Relaxed crystal structures

NaBaP3O9·3H2O (P-1), relaxed in r2SCAN0:
{"group": "P-1", "cell": {"a": 6.991, "b": 8.942, "c": 9.963, "alpha": 63.24, "beta": 83.89, "gamma": 75.74}, "sites": [["Na", "2i", 0.2055, 0.3717, 0.1272], ["Ba", "2i", 0.0443, 0.2417, 0.8011], ["H", "2i", 0.2099, 0.3357, 0.4656], ["H", "2i", 0.2922, 0.9748, 0.3448], ["H", "2i", 0.272, 1.0163, 0.1344], ["H", "2i", 0.3245, 0.9139, 0.0376], ["H", "2i", 0.3959, 0.3586, 0.5152], ["H", "2i", 0.4827, 0.0392, 0.2681], ["P", "2i", 0.1501, 0.6962, 0.5856], ["P", "2i", 0.2138, 0.7748, 0.8241], ["P", "2i", 0.4556, 0.4746, 0.8023], ["O", "2i", 0.0025, 0.4035, 0.3363], ["O", "2i", 0.0683, 0.691, 0.9337], ["O", "2i", 0.1469, 0.7914, 0.4209], ["O", "2i", 0.153, 0.8237, 0.6566], ["O", "2i", 0.2182, 0.982, 0.0688], ["O", "2i", 0.2656, 0.9264, 0.8208], ["O", "2i", 0.2886, 0.3023, 0.5529], ["O", "2i", 0.3289, 0.5758, 0.2076], ["O", "2i", 0.3401, 0.0693, 0.2658], ["O", "2i", 0.3388, 0.3484, 0.8995], ["O", "2i", 0.3661, 0.5715, 0.6345], ["O", "2i", 0.4157, 0.6333, 0.8447]]}

NaSrP3O9·3H2O (P-1), relaxed in r2SCAN0:
{"group": "P-1", "cell": {"a": 6.896, "b": 8.687, "c": 9.715, "alpha": 63.67, "beta": 84.11, "gamma": 75.22}, "sites": [["Na", "2i", 0.208, 0.3752, 0.1265], ["Sr", "2i", 0.0425, 0.2374, 0.8054], ["H", "2i", 0.2092, 0.3324, 0.4771], ["H", "2i", 0.2872, 0.9717, 0.3489], ["H", "2i", 0.256, 0.0202, 0.1335], ["H", "2i", 0.3067, 0.9173, 0.0327], ["H", "2i", 0.3899, 0.3538, 0.5388], ["H", "2i", 0.4843, 0.0291, 0.2748], ["P", "2i", 0.1449, 0.6884, 0.5815], ["P", "2i", 0.21, 0.776, 0.8226], ["P", "2i", 0.4584, 0.4661, 0.7993], ["O", "2i", 0.0023, 0.4193, 0.3352], ["O", "2i", 0.0665, 0.6903, 0.9376], ["O", "2i", 0.1328, 0.786, 0.4134], ["O", "2i", 0.1431, 0.822, 0.6533], ["O", "2i", 0.1985, 0.9859, 0.0668], ["O", "2i", 0.2605, 0.9336, 0.8163], ["O", "2i", 0.2873, 0.2895, 0.5695], ["O", "2i", 0.3226, 0.5888, 0.2071], ["O", "2i", 0.3396, 0.0667, 0.2708], ["O", "2i", 0.3377, 0.339, 0.8955], ["O", "2i", 0.3695, 0.5675, 0.6267], ["O", "2i", 0.4165, 0.6302, 0.8432]]}

NaSrAs3O9·3H2O (P-1), relaxed in r2SCAN0:
{"group": "P-1", "cell": {"a": 7.194, "b": 8.842, "c": 10.054, "alpha": 62.84, "beta": 83.65, "gamma": 77.69}, "sites": [["Na", "2i", 0.1952, 0.3754, 0.1239], ["Sr", "2i", 0.0343, 0.248, 0.805], ["H", "2i", 0.1736, 0.3726, 0.4621], ["H", "2i", 0.2755, 0.9744, 0.3217], ["H", "2i", 0.238, 0.0346, 0.1164], ["H", "2i", 0.2701, 0.952, 0.0053], ["H", "2i", 0.3625, 0.3657, 0.5238], ["H", "2i", 0.4621, 0.0425, 0.2445], ["As", "2i", 0.1574, 0.6956, 0.5741], ["As", "2i", 0.2213, 0.7907, 0.8218], ["As", "2i", 0.464, 0.4641, 0.8041], ["O", "2i", 0.0023, 0.4176, 0.3238], ["O", "2i", 0.064, 0.6925, 0.9415], ["O", "2i", 0.1439, 0.7952, 0.3938], ["O", "2i", 0.1656, 0.8461, 0.6391], ["O", "2i", 0.1744, 0.9951, 0.0608], ["O", "2i", 0.2817, 0.9607, 0.8158], ["O", "2i", 0.2341, 0.3501, 0.5524], ["O", "2i", 0.3079, 0.5956, 0.1934], ["O", "2i", 0.3254, 0.0752, 0.2499], ["O", "2i", 0.3174, 0.3344, 0.8991], ["O", "2i", 0.3905, 0.5779, 0.6175], ["O", "2i", 0.4315, 0.6384, 0.849]]}

RbBaP3O9·3H2O (P-1), relaxed in r2SCAN0:
{"group": "P-1", "cell": {"a": 7.329, "b": 9.165, "c": 10.033, "alpha": 65.83, "beta": 84.37, "gamma": 69.32}, "sites": [["Rb", "2i", 0.2849, 0.3132, 0.145], ["Ba", "2i", 0.059, 0.2234, 0.8042], ["H", "2i", 0.2146, 0.3302, 0.4706], ["H", "2i", 0.2407, 0.9168, 0.3777], ["H", "2i", 0.2703, -0.032, 0.1633], ["H", "2i", 0.3259, 0.8821, 0.0561], ["H", "2i", 0.3545, 0.3822, 0.5279], ["H", "2i", 0.4608, -0.1076, 0.3719], ["P", "2i", 0.1136, 0.6855, 0.5924], ["P", "2i", 0.1948, 0.7475, 0.8391], ["P", "2i", 0.4564, 0.453, 0.7763], ["O", "2i", 0.0083, 0.4228, 0.3391], ["O", "2i", 0.0639, 0.6881, 0.9541], ["O", "2i", 0.0787, 0.7961, 0.4354], ["O", "2i", 0.1034, 0.7972, 0.6813], ["O", "2i", 0.2199, 0.9654, 0.0783], ["O", "2i", 0.261, 0.8847, 0.8316], ["O", "2i", 0.3044, 0.2914, 0.5528], ["O", "2i", 0.3343, 0.5787, 0.2464], ["O", "2i", 0.334, -0.029, 0.3266], ["O", "2i", 0.3842, 0.3101, 0.8569], ["O", "2i", 0.3405, 0.5683, 0.6194], ["O", "2i", 0.3857, 0.5858, 0.8525]]}

NaRaP3O9·3H2O (P-1), relaxed in r2SCAN0:
{"group": "P-1", "cell": {"a": 7.038, "b": 9.081, "c": 10.09, "alpha": 62.84, "beta": 83.92, "gamma": 76.06}, "sites": [["Na", "2i", 0.2063, 0.3672, 0.1292], ["Ra", "2i", 0.0436, 0.2443, 0.7995], ["H", "2i", 0.2082, 0.3392, 0.4599], ["H", "2i", 0.2964, 0.9742, 0.3432], ["H", "2i", 0.2832, 1.0129, 0.1342], ["H", "2i", 0.3368, 0.9113, 0.0393], ["H", "2i", 0.3963, 0.3633, 0.5037], ["H", "2i", 0.4847, 0.0409, 0.2661], ["P", "2i", 0.1528, 0.7002, 0.5875], ["P", "2i", 0.2137, 0.7763, 0.8237], ["P", "2i", 0.4533, 0.4795, 0.8059], ["O", "2i", 0.0023, 0.3954, 0.3363], ["O", "2i", 0.0661, 0.6945, 0.9299], ["O", "2i", 0.1543, 0.7932, 0.4242], ["O", "2i", 0.1579, 0.8259, 0.6567], ["O", "2i", 0.2313, 0.9789, 0.0689], ["O", "2i", 0.2662, 0.925, 0.8214], ["O", "2i", 0.2862, 0.3126, 0.5445], ["O", "2i", 0.3327, 0.5681, 0.2044], ["O", "2i", 0.3432, 0.068, 0.2639], ["O", "2i", 0.3388, 0.3532, 0.9032], ["O", "2i", 0.3645, 0.5741, 0.6397], ["O", "2i", 0.4129, 0.636, 0.8468]]}

NaBaAs3O9·3H2O (P-1), relaxed in r2SCAN0:
{"group": "P-1", "cell": {"a": 7.282, "b": 9.127, "c": 10.271, "alpha": 62.9, "beta": 83.81, "gamma": 78.23}, "sites": [["Na", "2i", 0.1942, 0.3669, 0.1276], ["Ba", "2i", 0.0336, 0.2534, 0.8001], ["H", "2i", 0.1704, 0.3781, 0.4524], ["H", "2i", 0.2798, 0.9779, 0.3205], ["H", "2i", 0.2505, 1.0315, 0.1164], ["H", "2i", 0.282, 0.9536, 0.0047], ["H", "2i", 0.3576, 0.3867, 0.5026], ["H", "2i", 0.4614, 0.0478, 0.2413], ["As", "2i", 0.1627, 0.7031, 0.5779], ["As", "2i", 0.2257, 0.7908, 0.8234], ["As", "2i", 0.4603, 0.4737, 0.8085], ["O", "2i", 0.0009, 0.4024, 0.3257], ["O", "2i", 0.0649, 0.6983, 0.9362], ["O", "2i", 0.1558, 0.7997, 0.4013], ["O", "2i", 0.1767, 0.8467, 0.6428], ["O", "2i", 0.189, 0.9933, 0.0607], ["O", "2i", 0.288, 0.9538, 0.82], ["O", "2i", 0.2316, 0.3715, 0.5347], ["O", "2i", 0.3147, 0.5821, 0.1924], ["O", "2i", 0.3262, 0.0758, 0.2465], ["O", "2i", 0.3169, 0.3469, 0.9044], ["O", "2i", 0.3867, 0.5798, 0.6261], ["O", "2i", 0.4309, 0.6427, 0.8513]]}

LiBaP3O9·3H2O (P-1), relaxed in r2SCAN0:
{"group": "P-1", "cell": {"a": 7.055, "b": 9.103, "c": 9.892, "alpha": 60.67, "beta": 80.12, "gamma": 73.21}, "sites": [["Li", "2i", 0.1653, 0.2972, 0.1385], ["Ba", "2i", 0.0311, 0.2577, 0.7979], ["H", "2i", 0.2034, 0.3499, 0.443], ["H", "2i", 0.2735, 0.9619, 0.3395], ["H", "2i", 0.2666, 1.0058, 0.1228], ["H", "2i", 0.3319, 0.891, 0.0397], ["H", "2i", 0.3421, 0.4341, 0.4707], ["H", "2i", 0.4632, 0.0365, 0.2626], ["P", "2i", 0.1353, 0.7034, 0.5923], ["P", "2i", 0.2224, 0.8076, 0.7975], ["P", "2i", 0.4273, 0.4746, 0.8211], ["O", "2i", 0.0311, 0.3716, 0.308], ["O", "2i", 0.0594, 0.7497, 0.911], ["O", "2i", 0.1334, 0.7779, 0.4229], ["O", "2i", 0.1661, 0.8453, 0.6313], ["O", "2i", 0.2248, 0.9771, 0.0515], ["O", "2i", 0.2888, 0.9568, 0.7762], ["O", "2i", 0.2472, 0.3652, 0.5216], ["O", "2i", 0.3616, 0.6055, 0.1894], ["O", "2i", 0.3211, 0.0577, 0.2553], ["O", "2i", 0.2936, 0.3695, 0.9357], ["O", "2i", 0.3394, 0.5592, 0.6513], ["O", "2i", 0.4107, 0.6466, 0.8339]]}

KBaP3O9·3H2O (P-1), relaxed in r2SCAN0:
{"group": "P-1", "cell": {"a": 7.219, "b": 9.102, "c": 10, "alpha": 64.99, "beta": 84.32, "gamma": 70.51}, "sites": [["K", "2i", 0.2665, 0.3318, 0.139], ["Ba", "2i", 0.0573, 0.2262, 0.8066], ["H", "2i", 0.2186, 0.3246, 0.4732], ["H", "2i", 0.2453, 0.9356, 0.3711], ["H", "2i", 0.2759, 0.9783, 0.1594], ["H", "2i", 0.3367, 0.8845, 0.0577], ["H", "2i", 0.3701, 0.3711, 0.5284], ["H", "2i", 0.4649, -0.0803, 0.3614], ["P", "2i", 0.1199, 0.6893, 0.5887], ["P", "2i", 0.1952, 0.7563, 0.8337], ["P", "2i", 0.4578, 0.4587, 0.7822], ["O", "2i", 0.0101, 0.4161, 0.3396], ["O", "2i", 0.06, 0.6892, 0.9462], ["O", "2i", 0.0927, 0.796, 0.4287], ["O", "2i", 0.1131, 0.8061, 0.6719], ["O", "2i", 0.2276, 0.9663, 0.0783], ["O", "2i", 0.2561, 0.8969, 0.8293], ["O", "2i", 0.308, 0.285, 0.5568], ["O", "2i", 0.3301, 0.5754, 0.2389], ["O", "2i", 0.336, -0.0039, 0.318], ["O", "2i", 0.3788, 0.3172, 0.8694], ["O", "2i", 0.346, 0.5683, 0.6221], ["O", "2i", 0.3918, 0.5989, 0.8499]]}
